Relaxed structures from a DFT study of these cases:
- a Ga dangling bond (backed by three N) with added F near the interface of SiO2 on the polar faces of GaN
- a Ga dangling bond (backed by three N) near the interface of SiO2 on the polar faces of GaN

They can include metastable forms and reference structures, such as a clean host or a free molecule. Learned potentials proposed many of the starting structures, and made any amorphous part.

A periodic cell (FGa79H5N75O73Si33, charge +2), relaxed in r2SCAN:
266
Lattice="11.4786 0 0 -0.4415 11.4701 0 0.483 -0.349 25.1699" pbc="T T T"
N 2.297 8.853 0.43
N 8.453 7.207 0.511
N 4.589 11.117 0.604
N 9.374 4.188 0.701
N 6.244 4.89 0.743
N 3.219 5.739 0.715
N 0.111 6.485 0.708
N 5.404 8.016 0.681
N 1.881 0.464 0.846
N 1.003 3.474 0.848
N 10.701 9.565 0.827
N 7.715 10.359 0.846
N 10.308 1.192 0.903
N 7.189 1.931 0.895
N 4.099 2.726 0.958
Ga 10.245 7.737 1.245
Ga 4.064 9.35 1.208
Ga 3.709 0.885 1.339
Ga 8.011 5.44 1.262
Ga 1.871 7.068 1.252
Ga 7.192 8.553 1.315
Ga 1.021 10.092 1.309
Ga 6.753 0.117 1.379
Ga 8.972 2.436 1.428
Ga 2.753 4.003 1.43
Ga 11.115 4.746 1.351
Ga 4.991 6.212 1.367
Ga 0.556 1.708 1.492
Ga 5.871 3.192 1.513
Ga 9.448 10.894 1.487
N 1.89 7.048 3.246
N 10.243 7.777 3.244
N 4.083 9.319 3.217
N 6.744 0.123 3.343
N 3.67 0.893 3.327
N 11.139 4.726 3.318
N 8.051 5.497 3.257
N 4.979 6.258 3.312
N 7.182 8.538 3.277
N 1.014 10.072 3.279
N 0.575 1.68 3.419
N 8.944 2.439 3.387
N 5.859 3.193 3.432
N 2.759 3.98 3.368
N 9.41 10.847 3.417
Ga 3.209 5.772 3.944
Ga 0.114 6.524 3.899
Ga 8.5 7.262 3.932
Ga 5.407 8.052 3.917
Ga 2.341 8.816 3.925
Ga 10.736 9.54 3.941
Ga 1.905 0.377 3.96
Ga 10.282 1.17 4.021
Ga 7.184 1.9 4.004
Ga 4.077 2.678 3.997
Ga 0.992 3.474 3.993
Ga 9.369 4.24 3.958
Ga 6.309 4.997 3.975
Ga 7.629 10.315 3.966
Ga 4.536 11.08 3.953
N 1.885 0.382 5.919
N 7.163 1.915 5.944
N 0.988 3.463 5.928
N 9.361 4.245 5.913
N 6.295 5.001 5.926
N 3.219 5.763 5.897
N 0.117 6.523 5.879
N 8.494 7.277 5.9
N 5.416 8.051 5.893
N 2.34 8.829 5.894
N 10.738 9.558 5.899
N 7.625 10.323 5.926
N 4.535 11.091 5.921
N 10.277 1.163 5.971
N 4.067 2.693 5.951
Ga 8.927 2.453 6.538
Ga 11.136 4.732 6.53
Ga 1.895 7.041 6.506
Ga 10.257 7.794 6.535
Ga 9.402 10.82 6.548
Ga 6.743 0.129 6.57
Ga 3.64 0.893 6.559
Ga 0.584 1.674 6.57
Ga 5.846 3.217 6.556
Ga 2.74 3.993 6.557
Ga 8.042 5.511 6.592
Ga 4.976 6.275 6.569
Ga 7.175 8.549 6.571
Ga 4.103 9.314 6.57
Ga 1.002 10.084 6.576
N 1.922 7.041 8.441
N 6.754 0.133 8.528
N 3.633 0.897 8.511
N 0.599 1.667 8.528
N 8.91 2.449 8.466
N 5.832 3.224 8.504
N 2.708 4.003 8.501
N 11.133 4.708 8.477
N 4.987 6.271 8.534
N 10.251 7.797 8.489
N 7.187 8.553 8.537
N 4.122 9.314 8.545
N 9.427 10.804 8.498
N 8.024 5.505 8.556
N 1.005 10.092 8.556
Ga 10.262 1.167 9.025
Ga 0.143 6.513 8.995
Ga 7.155 1.941 9.14
Ga 4.044 2.716 9.079
Ga 9.364 4.211 9.138
Ga 2.335 8.804 9.135
Ga 4.537 11.127 9.14
Ga 1.9 0.396 9.246
Ga 0.968 3.452 9.206
Ga 6.258 4.975 9.248
Ga 3.221 5.756 9.169
Ga 8.503 7.28 9.207
Ga 5.452 8.025 9.22
Ga 10.74 9.537 9.224
Ga 7.668 10.336 9.177
N 10.219 1.185 10.898
N 0.2 6.522 10.86
N 3.967 2.764 10.961
N 7.11 1.956 11.084
N 9.346 4.202 11.072
N 3.231 5.756 11.098
N 2.368 8.811 11.09
N 7.73 10.364 11.121
N 4.52 11.154 11.119
N 0.883 3.432 11.231
N 8.493 7.27 11.174
N 5.47 8.053 11.237
N 1.917 0.41 11.293
N 6.203 4.95 11.252
N 10.78 9.482 11.261
Ga 4.121 9.35 11.524
Ga 11.089 4.85 11.636
Ga 1.891 7.014 11.638
Ga 6.785 0.163 11.717
Ga 0.412 1.566 11.741
Ga 8.904 2.416 11.681
Ga 10.328 7.594 11.713
Ga 9.522 10.91 11.699
Ga 3.736 1.051 11.776
Ga 5.704 3.12 11.754
Ga 2.704 4.002 11.821
Ga 8.001 5.455 11.785
Ga 7.256 8.618 11.905
Ga 1.077 10.044 11.944
Ga 4.913 6.273 11.986
O 10.547 6.067 13.025
O 10.964 0.338 13.185
O 4.882 2.035 13.212
H 2.731 3.966 13.345
O 8.922 1.974 13.431
F 1.606 6.816 13.36
O 6.198 11.277 13.445
O 8.145 5.293 13.569
O 7.407 8.929 13.69
O 1.519 9.774 13.656
O 4.814 6.362 13.794
Si 9.822 0.931 14.269
Si 9.571 5.583 14.255
Si 7.076 10.347 14.425
O 8.507 11.111 14.739
Si 4.963 2.425 14.829
O 6.059 3.639 14.867
O 10.146 4.242 14.916
O 3.261 8.124 14.927
Si 2.417 9.5 14.959
O 3.546 10.683 14.973
Si 3.96 6.685 15.141
O 3.505 2.904 15.329
O 9.616 6.829 15.277
O 2.875 5.485 15.378
O 10.591 1.691 15.461
O 0.987 3.527 15.661
O 6.103 10.24 15.724
O 5.458 1.207 15.752
Si 10.902 3.223 15.923
Si 2.502 4.021 15.95
O 7.388 5.827 16.038
Si 4.743 11.091 15.996
Si 6.782 4.304 16.169
O 1.537 9.551 16.297
O 4.836 6.797 16.54
Si 8.522 6.945 16.455
O 7.908 3.279 16.697
O 8.185 8.523 16.656
O 10.501 9.867 16.855
O 5.624 4.435 17.3
O 10.357 3.379 17.453
O 2.608 4.075 17.54
Si 0.496 9.584 17.507
Si 9.024 9.646 17.494
O 4.236 10.812 17.502
O 8.111 10.97 17.679
Si 5.287 5.931 17.859
O 9.128 6.477 17.878
Si 8.832 3.202 18.041
O 0.526 8.163 18.304
O 0.917 10.786 18.53
O 6.614 6.42 18.698
O 8.608 1.815 18.82
Si 2.748 4.867 18.925
O 4.061 5.822 18.9
Si 4.889 -0.161 19.029
Si 8.021 0.322 18.99
O 9.375 9.187 19.015
O 6.429 0.3 19.145
O 8.365 4.357 19.086
Si 8.149 5.965 19.07
O 1.464 5.806 19.212
O 3.994 1.171 19.286
Si 0.998 7.306 19.597
O 2.916 3.673 19.983
O 4.046 10.069 20.025
Si 1.191 -0.135 20.052
O 2.272 8.062 20.249
O 1.624 1.414 20.255
Si 3.104 2.104 20.275
O 8.15 11.079 20.339
Si 9.43 10.099 20.362
O 8.613 6.607 20.471
O 10.699 11.089 20.491
O 11.246 7.146 20.663
Si 2.874 9.396 20.936
O 1.697 10.498 21.061
Si 9.78 7.367 21.298
O 9.47 8.949 21.487
O 3.907 2.168 21.682
O 5.42 0.068 22.316
O 3.25 8.966 22.476
Si 4.81 1.474 22.79
O 9.681 6.757 22.833
O 5.722 8.955 23.4
O 4.923 4.462 23.499
O 11.073 4.563 23.54
O 1.134 7.629 23.492
O 9.757 2.212 23.632
O 6.012 2.262 23.565
O 8.375 4.42 23.626
O 2.324 5.018 23.566
O 1.124 1.197 23.736
O 6.975 6.547 23.653
O 7.784 -0.245 23.815
O 4.281 6.893 23.784
O 8.298 8.628 23.838
Si 2.28 8.702 23.764
O 9.913 10.642 23.83
Ga 5.6 10.69 23.783
O 3.717 0.961 23.94
Ga 0.757 5.888 23.903
Si 8.534 7.044 23.932
O 1.595 10.183 23.884
Si 9.794 3.756 24.04
Ga 6.62 4.044 23.956
Ga 10.856 0.886 24.086
Si 3.769 5.374 24.085
Si 5.737 7.551 24.074
Si 8.444 10.164 24.238
Si 2.299 0.26 24.25
H 7.658 1.546 25.038
H 1.494 3.072 24.993
H 11.131 9.339 24.979
H 4.663 2.406 25.112

A periodic cell (FGa79H5N75O73Si33), relaxed in r2SCAN:
266
Lattice="11.4786 0 0 -0.4415 11.4701 0 0.483 -0.349 25.1699" pbc="T T T"
N 2.287 8.857 0.441
N 8.447 7.211 0.5
N 4.579 11.12 0.604
N 9.366 4.191 0.701
N 6.234 4.89 0.749
N 3.208 5.742 0.72
N 0.105 6.488 0.718
N 5.397 8.017 0.689
N 1.872 0.468 0.848
N 10.694 9.571 0.825
N 7.706 10.358 0.835
N 10.298 1.197 0.907
N 7.18 1.932 0.899
N 0.995 3.477 0.851
N 4.095 2.732 0.97
Ga 4.059 9.355 1.222
Ga 3.703 0.891 1.349
Ga 7.999 5.443 1.267
Ga 1.866 7.07 1.27
Ga 10.238 7.743 1.252
Ga 7.185 8.554 1.323
Ga 1.012 10.097 1.323
Ga 6.745 0.118 1.385
Ga 8.96 2.439 1.437
Ga 2.748 4.005 1.44
Ga 11.107 4.747 1.364
Ga 4.983 6.21 1.378
Ga 0.548 1.711 1.501
Ga 5.865 3.195 1.531
Ga 9.436 10.896 1.491
N 10.233 7.78 3.242
N 4.076 9.321 3.224
N 6.736 0.124 3.344
N 3.663 0.897 3.331
N 11.128 4.728 3.322
N 8.039 5.502 3.257
N 4.969 6.261 3.32
N 1.882 7.051 3.253
N 7.172 8.54 3.277
N 1.006 10.074 3.283
N 0.566 1.683 3.42
N 8.932 2.442 3.388
N 5.851 3.198 3.444
N 2.75 3.984 3.372
N 9.398 10.849 3.414
Ga 0.102 6.528 3.905
Ga 8.488 7.266 3.938
Ga 5.399 8.053 3.93
Ga 2.332 8.819 3.933
Ga 10.723 9.545 3.943
Ga 1.897 0.383 3.963
Ga 10.269 1.173 4.02
Ga 7.171 1.903 4.011
Ga 4.066 2.685 4.008
Ga 0.984 3.479 3.997
Ga 9.353 4.245 3.962
Ga 6.298 5.003 3.991
Ga 3.199 5.776 3.956
Ga 7.617 10.317 3.974
Ga 4.527 11.085 3.96
N 1.882 0.383 5.915
N 7.151 1.913 5.947
N 0.985 3.462 5.927
N 9.345 4.245 5.912
N 6.284 5.005 5.942
N 3.211 5.764 5.905
N 0.109 6.523 5.88
N 8.487 7.278 5.9
N 5.412 8.046 5.907
N 2.336 8.826 5.897
N 10.729 9.558 5.894
N 7.615 10.318 5.931
N 4.53 11.091 5.925
N 10.266 1.161 5.964
N 4.059 2.697 5.96
Ga 8.917 2.448 6.533
Ga 11.126 4.725 6.519
Ga 1.888 7.037 6.511
Ga 10.25 7.794 6.535
Ga 9.395 10.817 6.545
Ga 6.738 0.126 6.576
Ga 3.637 0.894 6.561
Ga 0.575 1.67 6.557
Ga 5.841 3.215 6.567
Ga 2.734 3.996 6.567
Ga 8.035 5.516 6.601
Ga 4.962 6.272 6.592
Ga 7.175 8.542 6.588
Ga 4.102 9.313 6.572
Ga 0.997 10.083 6.565
N 1.906 7.042 8.449
N 6.749 0.13 8.535
N 3.634 0.901 8.512
N 0.585 1.659 8.506
N 8.895 2.439 8.456
N 5.828 3.224 8.516
N 2.703 4.013 8.517
N 11.115 4.694 8.455
N 10.245 7.798 8.486
N 4.123 9.315 8.547
N 1 10.093 8.535
N 9.415 10.801 8.492
N 8.015 5.517 8.567
N 4.958 6.267 8.569
N 7.189 8.541 8.56
Ga 10.248 1.165 9.008
Ga 0.117 6.5 8.971
Ga 7.147 1.939 9.146
Ga 4.035 2.725 9.084
Ga 9.343 4.205 9.113
Ga 2.327 8.815 9.111
Ga 4.532 11.13 9.142
Ga 1.89 0.397 9.22
Ga 0.953 3.443 9.175
Ga 3.184 5.771 9.208
Ga 8.52 7.281 9.246
Ga 5.448 8.026 9.227
Ga 10.735 9.541 9.21
Ga 7.659 10.333 9.179
Ga 6.251 4.98 9.253
N 0.168 6.452 10.83
N 10.209 1.176 10.883
N 3.968 2.766 10.973
N 9.312 4.176 11.038
N 7.103 1.944 11.099
N 2.37 8.825 11.065
N 7.724 10.357 11.129
N 4.524 11.149 11.132
N 1.915 0.407 11.237
N 0.883 3.397 11.184
N 3.162 5.79 11.195
N 8.554 7.266 11.24
N 10.786 9.502 11.228
N 6.196 4.955 11.262
N 5.476 8.049 11.252
Ga 4.119 9.343 11.513
Ga 11.065 4.767 11.572
Ga 1.798 7.069 11.601
Ga 6.786 0.149 11.728
Ga 0.42 1.548 11.697
Ga 8.903 2.4 11.668
Ga 9.53 10.902 11.658
Ga 3.715 1.036 11.752
Ga 5.704 3.112 11.752
Ga 2.67 3.97 11.819
Ga 8.015 5.439 11.78
Ga 10.439 7.596 11.786
Ga 7.285 8.605 11.913
Ga 1.076 10.044 11.931
Ga 4.913 6.269 11.977
F 0.702 7.803 12.99
O 10.651 5.817 13.068
O 11.031 0.358 13.161
O 4.869 2.026 13.229
H 2.65 3.884 13.342
O 9.004 2.006 13.439
O 6.698 -0.132 13.482
O 8.167 5.213 13.564
O 1.739 10.146 13.606
O 7.391 8.933 13.708
O 4.835 6.319 13.799
Si 9.894 0.933 14.243
Si 9.593 5.479 14.248
Si 7.139 10.373 14.418
O 3.09 8.033 14.662
O 8.599 11.092 14.693
Si 4.964 2.417 14.832
O 6.073 3.623 14.868
Si 2.476 9.53 14.887
O 3.739 10.526 15.04
O 10.066 4.199 15.079
Si 3.904 6.677 15.068
O 9.622 6.801 15.198
O 3.515 2.925 15.345
O 2.786 5.494 15.272
O 10.624 1.649 15.495
O 0.972 3.511 15.707
O 5.438 1.211 15.789
O 6.259 10.314 15.789
Si 2.487 4.037 15.922
Si 10.896 3.174 15.991
O 7.363 5.876 16
Si 6.778 4.343 16.143
Si 4.855 11.081 16.052
O 1.586 9.514 16.229
Si 8.549 6.957 16.386
O 4.723 6.862 16.499
O 8.268 8.545 16.621
O 7.886 3.33 16.738
O 10.579 9.882 16.86
O 5.593 4.512 17.244
O 10.354 3.31 17.528
O 2.639 4.165 17.501
Si 0.582 9.572 17.474
Si 9.094 9.66 17.481
O 4.325 10.782 17.546
O 8.212 11.004 17.698
Si 5.264 6.005 17.804
O 9.134 6.465 17.816
Si 8.808 3.226 18.076
O 0.59 8.15 18.278
O 1.044 10.765 18.493
O 6.612 6.49 18.621
O 8.556 1.85 18.865
Si 2.792 4.89 18.914
O 4.08 5.882 18.892
Si 8.08 0.319 19.016
Si 8.139 6.014 19.021
O 9.418 9.176 19.002
Si 4.955 -0.209 19.078
O 8.348 4.404 19.101
O 6.498 0.224 19.2
O 1.492 5.795 19.242
O 4.08 1.137 19.323
Si 1.017 7.299 19.598
O 3.009 3.665 19.925
Si 1.283 -0.134 20.008
O 4.096 10.006 20.042
O 1.694 1.422 20.202
Si 3.181 2.104 20.274
O 2.269 8.064 20.271
Si 9.509 10.098 20.342
O 8.595 6.683 20.412
O 8.244 11.094 20.355
O 10.784 11.082 20.411
O 11.238 7.124 20.626
Si 2.908 9.38 20.963
O 1.763 10.52 21.051
Si 9.781 7.372 21.278
O 9.549 8.965 21.478
O 3.946 2.2 21.691
O 5.343 0.039 22.332
O 3.253 8.936 22.495
Si 4.825 1.474 22.816
O 9.644 6.742 22.793
O 5.736 8.957 23.408
O 4.911 4.465 23.509
O 11.051 4.594 23.541
O 1.115 7.645 23.505
O 6.039 2.232 23.587
O 9.77 2.231 23.615
O 8.353 4.415 23.633
O 2.319 5.039 23.561
O 1.113 1.193 23.729
O 6.967 6.562 23.651
O 7.78 -0.247 23.798
O 4.27 6.906 23.801
O 8.328 8.636 23.81
Si 2.278 8.702 23.788
Ga 5.593 10.696 23.779
O 9.906 10.657 23.822
Ga 0.756 5.897 23.927
Si 8.524 7.049 23.923
O 1.618 10.198 23.872
O 3.693 1.022 23.958
Si 9.781 3.769 24.046
Ga 6.595 4.003 23.971
Ga 10.847 0.897 24.103
Si 3.768 5.38 24.092
Si 5.728 7.556 24.087
Si 8.439 10.169 24.233
Si 2.298 0.276 24.257
H 7.629 1.554 25.042
H 1.49 3.074 24.997
H 11.124 9.344 24.979
H 4.662 2.41 25.125

A periodic cell (FGa79H5N75O73Si33, charge +1, net moment 1 μB), relaxed in r2SCAN:
266
Lattice="11.4786 0 0 -0.4415 11.4701 0 0.483 -0.349 25.1699" pbc="T T T"
N 2.297 8.854 0.431
N 8.453 7.21 0.511
N 4.589 11.119 0.606
N 9.374 4.189 0.699
N 6.244 4.891 0.743
N 3.219 5.739 0.715
N 0.111 6.486 0.71
N 5.404 8.018 0.683
N 1.881 0.465 0.846
N 1.002 3.474 0.849
N 10.702 9.567 0.827
N 7.715 10.361 0.845
N 10.308 1.193 0.904
N 7.19 1.932 0.896
N 4.099 2.727 0.958
Ga 4.064 9.351 1.215
Ga 3.71 0.886 1.348
Ga 8.011 5.441 1.268
Ga 1.871 7.069 1.259
Ga 10.247 7.74 1.251
Ga 7.192 8.555 1.322
Ga 1.021 10.092 1.316
Ga 6.754 0.119 1.387
Ga 8.972 2.437 1.434
Ga 2.754 4.003 1.435
Ga 11.115 4.746 1.358
Ga 4.991 6.213 1.371
Ga 0.557 1.709 1.498
Ga 5.871 3.193 1.517
Ga 9.448 10.895 1.493
N 1.89 7.05 3.247
N 10.243 7.778 3.244
N 4.082 9.321 3.218
N 6.743 0.124 3.346
N 3.67 0.894 3.329
N 11.138 4.727 3.319
N 8.051 5.499 3.257
N 4.978 6.26 3.313
N 7.181 8.54 3.278
N 1.014 10.073 3.28
N 0.575 1.681 3.42
N 8.943 2.441 3.388
N 5.859 3.194 3.433
N 2.758 3.981 3.369
N 9.409 10.849 3.418
Ga 3.207 5.774 3.946
Ga 0.112 6.526 3.902
Ga 8.498 7.264 3.935
Ga 5.406 8.054 3.92
Ga 2.34 8.818 3.928
Ga 10.734 9.543 3.944
Ga 1.904 0.379 3.964
Ga 10.28 1.173 4.024
Ga 7.182 1.903 4.008
Ga 4.075 2.681 4
Ga 0.991 3.477 3.995
Ga 9.367 4.243 3.961
Ga 6.308 4.999 3.978
Ga 7.628 10.318 3.97
Ga 4.535 11.082 3.958
N 1.885 0.382 5.92
N 7.164 1.915 5.946
N 0.988 3.462 5.928
N 9.361 4.245 5.914
N 6.295 5.001 5.927
N 3.22 5.763 5.896
N 0.118 6.522 5.879
N 8.495 7.277 5.9
N 5.417 8.051 5.894
N 2.341 8.829 5.895
N 10.738 9.558 5.9
N 7.626 10.323 5.928
N 4.536 11.091 5.923
N 10.277 1.163 5.972
N 4.068 2.692 5.951
Ga 8.928 2.452 6.54
Ga 11.137 4.731 6.53
Ga 1.897 7.039 6.505
Ga 10.259 7.793 6.535
Ga 9.404 10.819 6.548
Ga 6.745 0.128 6.571
Ga 3.642 0.892 6.559
Ga 0.585 1.673 6.57
Ga 5.847 3.216 6.558
Ga 2.741 3.992 6.556
Ga 8.044 5.509 6.592
Ga 4.977 6.274 6.569
Ga 7.177 8.548 6.572
Ga 4.104 9.313 6.57
Ga 1.004 10.083 6.575
N 1.922 7.04 8.44
N 6.755 0.133 8.529
N 3.634 0.896 8.511
N 0.599 1.666 8.527
N 8.911 2.448 8.467
N 5.834 3.223 8.505
N 2.709 4.001 8.499
N 11.132 4.707 8.475
N 4.986 6.269 8.534
N 10.251 7.796 8.489
N 7.187 8.553 8.537
N 4.122 9.313 8.545
N 9.427 10.804 8.499
N 8.024 5.504 8.557
N 1.005 10.091 8.555
Ga 10.261 1.167 9.023
Ga 0.142 6.513 8.992
Ga 7.155 1.942 9.139
Ga 4.043 2.718 9.076
Ga 9.364 4.212 9.136
Ga 2.333 8.803 9.13
Ga 4.537 11.127 9.137
Ga 1.899 0.395 9.241
Ga 0.968 3.453 9.2
Ga 6.258 4.976 9.247
Ga 3.219 5.756 9.167
Ga 8.502 7.279 9.205
Ga 5.452 8.024 9.217
Ga 10.739 9.537 9.219
Ga 7.667 10.336 9.175
N 10.222 1.182 10.897
N 0.2 6.518 10.858
N 3.972 2.758 10.958
N 7.112 1.953 11.085
N 9.345 4.201 11.071
N 3.232 5.753 11.096
N 2.367 8.809 11.087
N 7.731 10.363 11.12
N 4.522 11.15 11.119
N 0.888 3.43 11.225
N 8.494 7.267 11.175
N 5.472 8.05 11.236
N 1.918 0.407 11.291
N 6.204 4.95 11.253
N 10.781 9.479 11.259
Ga 4.122 9.344 11.512
Ga 11.091 4.843 11.626
Ga 1.893 7.007 11.63
Ga 6.789 0.159 11.713
Ga 0.418 1.568 11.728
Ga 8.908 2.413 11.676
Ga 5.706 3.116 11.746
Ga 10.329 7.59 11.704
Ga 9.525 10.906 11.692
Ga 3.738 1.048 11.767
Ga 2.707 3.997 11.819
Ga 8.003 5.449 11.781
Ga 7.259 8.616 11.9
Ga 1.08 10.04 11.937
Ga 4.912 6.267 11.982
O 10.556 6.057 13.027
O 10.962 0.331 13.187
O 4.878 2.037 13.215
H 2.741 3.948 13.34
O 6.642 -0.176 13.447
O 8.928 1.98 13.432
F 1.615 6.829 13.358
O 8.145 5.297 13.569
O 7.409 8.935 13.688
O 1.518 9.776 13.655
O 4.81 6.363 13.793
Si 9.572 5.581 14.248
Si 9.823 0.93 14.264
Si 7.075 10.353 14.418
O 8.504 11.117 14.748
Si 4.96 2.425 14.826
O 6.059 3.638 14.87
O 10.138 4.244 14.928
O 3.262 8.127 14.939
Si 2.415 9.5 14.955
O 3.541 10.687 14.976
Si 3.959 6.684 15.138
O 3.507 2.906 15.34
O 9.617 6.828 15.275
O 2.87 5.49 15.388
O 10.593 1.689 15.461
O 0.986 3.528 15.661
O 6.102 10.24 15.719
O 5.456 1.209 15.756
Si 10.902 3.221 15.921
Si 2.501 4.025 15.951
O 7.388 5.824 16.042
Si 4.743 11.091 15.991
Si 6.781 4.302 16.169
O 1.532 9.552 16.294
Si 8.523 6.942 16.45
O 4.841 6.797 16.538
O 7.906 3.276 16.701
O 8.183 8.52 16.657
O 10.498 9.869 16.858
O 5.626 4.433 17.303
O 10.357 3.371 17.455
O 2.6 4.067 17.543
Si 0.494 9.585 17.504
Si 9.019 9.646 17.492
O 4.241 10.809 17.501
O 8.105 10.969 17.681
Si 5.285 5.931 17.855
O 9.128 6.477 17.876
Si 8.832 3.2 18.04
O 0.522 8.165 18.304
O 0.917 10.787 18.527
O 6.612 6.418 18.699
O 8.604 1.815 18.823
Si 2.747 4.864 18.923
O 4.06 5.82 18.897
Si 4.885 -0.161 19.027
Si 8.017 0.321 18.992
O 9.369 9.186 19.014
O 8.368 4.357 19.086
Si 8.148 5.965 19.067
O 6.425 0.302 19.151
O 1.464 5.807 19.211
O 3.99 1.171 19.279
Si 0.997 7.306 19.596
Si 1.19 -0.135 20.05
O 2.915 3.674 19.987
O 4.04 10.071 20.025
O 2.27 8.063 20.247
O 1.624 1.414 20.253
Si 3.105 2.105 20.274
O 8.147 11.078 20.34
Si 9.428 10.098 20.36
O 8.612 6.609 20.468
O 10.696 11.091 20.482
O 11.243 7.144 20.66
Si 2.871 9.395 20.939
O 1.691 10.495 21.059
Si 9.778 7.365 21.299
O 9.473 8.949 21.484
O 3.913 2.163 21.676
O 5.42 0.063 22.322
O 3.247 8.964 22.475
Si 4.811 1.471 22.791
O 9.675 6.758 22.831
O 5.723 8.956 23.401
O 4.923 4.461 23.499
O 11.069 4.572 23.536
O 1.134 7.63 23.491
O 9.766 2.217 23.624
O 6.014 2.261 23.559
O 8.373 4.415 23.62
O 2.326 5.021 23.564
O 1.125 1.195 23.732
O 6.976 6.552 23.654
O 7.785 -0.244 23.81
O 4.283 6.894 23.784
O 8.303 8.634 23.833
Si 2.28 8.702 23.77
O 9.912 10.647 23.825
Ga 5.601 10.69 23.794
O 3.714 0.965 23.937
Ga 0.759 5.889 23.913
Si 8.533 7.05 23.937
O 1.598 10.185 23.88
Si 9.795 3.759 24.041
Ga 6.619 4.044 23.963
Ga 10.857 0.889 24.095
Si 3.771 5.374 24.089
Si 5.736 7.554 24.08
Si 8.445 10.168 24.242
Si 2.299 0.261 24.255
H 7.657 1.546 25.04
H 1.494 3.072 24.994
H 11.131 9.341 24.98
H 4.661 2.405 25.113
